Relaxed structures: I41md NbP(001) on C2/m MgMoO4(110)

8 cells of NbP(001) on 2 of MgMoO4(110), with [100] along [1-10]; the film is strained by +4.2% and +1.7% in the plane and −2.5% along its normal. The learned potential PET-MAD placed the film on the substrate, for up to three pairs of terminations. DFT then relaxed up to 6 Å on each side of the interface, with the rest of the substrate held and the rest of the film rigid, and the same atoms of each slab alone.

The strained slab of I41md NbP(001) alone (40 Nb and 40 P atoms), relaxed in r2SCAN+rVV10:
80
Lattice="6.8867 0 0 3.1172 13.6864 0 0 0 25.6" pbc="T T F"
Nb 3.384 0.892 6.901
Nb 6.827 0.892 6.901
Nb 3.303 4.314 6.903
Nb 6.746 4.314 6.903
Nb 3.221 7.736 6.902
Nb 6.665 7.736 6.902
Nb 3.14 11.157 6.899
Nb 6.583 11.157 6.899
P 1.622 2.602 7.4
P 5.065 2.602 7.4
P 1.541 6.025 7.4
P 4.984 6.025 7.4
P 4.902 9.447 7.402
P 8.345 9.447 7.401
P 4.821 12.867 7.401
P 8.264 12.867 7.402
Nb 1.665 0.891 9.382
Nb 5.109 0.891 9.382
Nb 1.584 4.313 9.382
Nb 5.027 4.313 9.382
Nb 4.946 7.735 9.382
Nb 8.389 7.735 9.382
Nb 4.864 11.156 9.383
Nb 8.307 11.156 9.383
P 3.346 2.602 10.315
P 6.789 2.602 10.315
P 3.264 6.024 10.315
P 6.708 6.024 10.315
P 3.183 9.446 10.315
P 6.626 9.446 10.315
P 3.101 12.867 10.315
P 6.545 12.867 10.315
Nb 1.624 2.602 12.205
Nb 5.068 2.602 12.205
Nb 1.543 6.024 12.205
Nb 4.986 6.024 12.205
Nb 4.905 9.446 12.205
Nb 8.348 9.446 12.205
Nb 4.823 12.867 12.205
Nb 8.267 12.867 12.205
P 3.389 0.892 13.103
P 6.832 0.892 13.103
P 3.307 4.314 13.103
P 6.75 4.314 13.103
P 3.226 7.735 13.103
P 6.669 7.735 13.103
P 3.144 11.157 13.103
P 6.587 11.157 13.103
Nb 3.355 2.602 14.969
Nb 6.799 2.602 14.969
Nb 3.274 6.023 14.969
Nb 6.717 6.023 14.969
Nb 3.192 9.445 14.969
Nb 6.636 9.445 14.969
Nb 3.111 12.866 14.969
Nb 6.554 12.866 14.969
P 1.674 0.89 15.891
P 5.117 0.89 15.891
P 1.592 4.312 15.891
P 5.036 4.312 15.891
P 4.954 7.733 15.891
P 8.398 7.733 15.891
P 4.873 11.155 15.891
P 8.316 11.155 15.891
Nb 3.399 0.887 17.813
Nb 6.842 0.887 17.813
Nb 3.317 4.309 17.813
Nb 6.761 4.309 17.813
Nb 3.236 7.73 17.813
Nb 6.679 7.73 17.813
Nb 3.154 11.152 17.813
Nb 6.598 11.152 17.813
P 1.636 2.597 18.634
P 5.079 2.597 18.634
P 1.554 6.018 18.634
P 4.998 6.018 18.634
P 4.916 9.44 18.634
P 8.359 9.44 18.634
P 4.835 12.862 18.634
P 8.278 12.862 18.634
